Relaxed surfaces of IrGa2 (Fm-3m)

Miller indices refer to the conventional cell with roughly a = 5.9 Å. A slab's termination, or an adsorbate's site, needn't be the most stable one. Unless it was free, the lattice is the bulk crystal's, which may come from another functional.

A (111) slab (10 Ga and 5 Ir atoms), relaxed in r2SCAN:
15
Lattice="4.1563 0 0 -2.0782 3.5995 0 0 0 29.5912" pbc="T T F"
Ga 0 0 7.366
Ir 0 2.4 8.053
Ga 2.078 1.2 8.882
Ga 0 2.4 10.552
Ir 2.078 1.2 11.408
Ga 0 0 12.242
Ga 2.078 1.2 13.948
Ir 0 0 14.796
Ga 0 2.4 15.644
Ga 0 0 17.349
Ir 0 2.4 18.183
Ga 2.078 1.2 19.039
Ga 0 2.4 20.709
Ir 2.078 1.2 21.538
Ga 0 0 22.226

A (331) slab (20 Ga and 10 Ir atoms), relaxed in r2SCAN:
30
Lattice="4.1563 0 0 2.0782 9.0585 0 0 0 27.1306" pbc="T T F"
Ga 2.087 4.311 7.288
Ir 4.164 2.934 7.56
Ga 2.086 1.57 7.832
Ga 4.165 7.516 8.611
Ir 2.087 6.171 8.928
Ga 4.166 4.731 9.262
Ga 4.164 1.974 9.855
Ir 2.087 0.498 10.084
Ga 2.086 8.153 10.521
Ga 2.085 5.242 11.238
Ir 4.162 3.811 11.629
Ga 2.083 2.337 11.867
Ga 4.162 8.629 12.471
Ir 2.083 7.208 12.878
Ga 4.16 5.802 13.198
Ga 4.153 2.779 13.932
Ir 2.073 1.374 14.253
Ga 2.072 9.011 14.66
Ga 2.073 6.245 15.264
Ir 4.15 4.771 15.502
Ga 2.071 3.34 15.892
Ga 2.07 0.428 16.609
Ir 2.07 8.084 17.047
Ga 4.148 6.608 17.276
Ga 4.146 3.851 17.868
Ir 2.069 2.411 18.202
Ga 4.148 1.066 18.52
Ga 2.07 7.011 19.299
Ir 4.149 5.648 19.571
Ga 2.07 4.271 19.843

A (110) slab (14 Ga and 7 Ir atoms), relaxed in r2SCAN:
21
Lattice="4.1563 0 0 0 5.8779 0 0 0 26.7889" pbc="T T F"
Ga 2.078 1.558 7.223
Ir 0 2.939 7.241
Ga 2.078 4.319 7.223
Ir 2.078 0 9.186
Ga 0 1.497 9.268
Ga 0 4.381 9.268
Ga 2.078 1.453 11.283
Ga 2.078 4.425 11.283
Ir 0 2.939 11.371
Ir 2.078 0 13.394
Ga 0 1.434 13.394
Ga 0 4.444 13.394
Ir 0 2.939 15.418
Ga 2.078 1.453 15.506
Ga 2.078 4.425 15.506
Ga 0 1.497 17.521
Ga 0 4.381 17.521
Ir 2.078 0 17.603
Ir 0 2.939 19.548
Ga 2.078 1.558 19.566
Ga 2.078 4.319 19.566
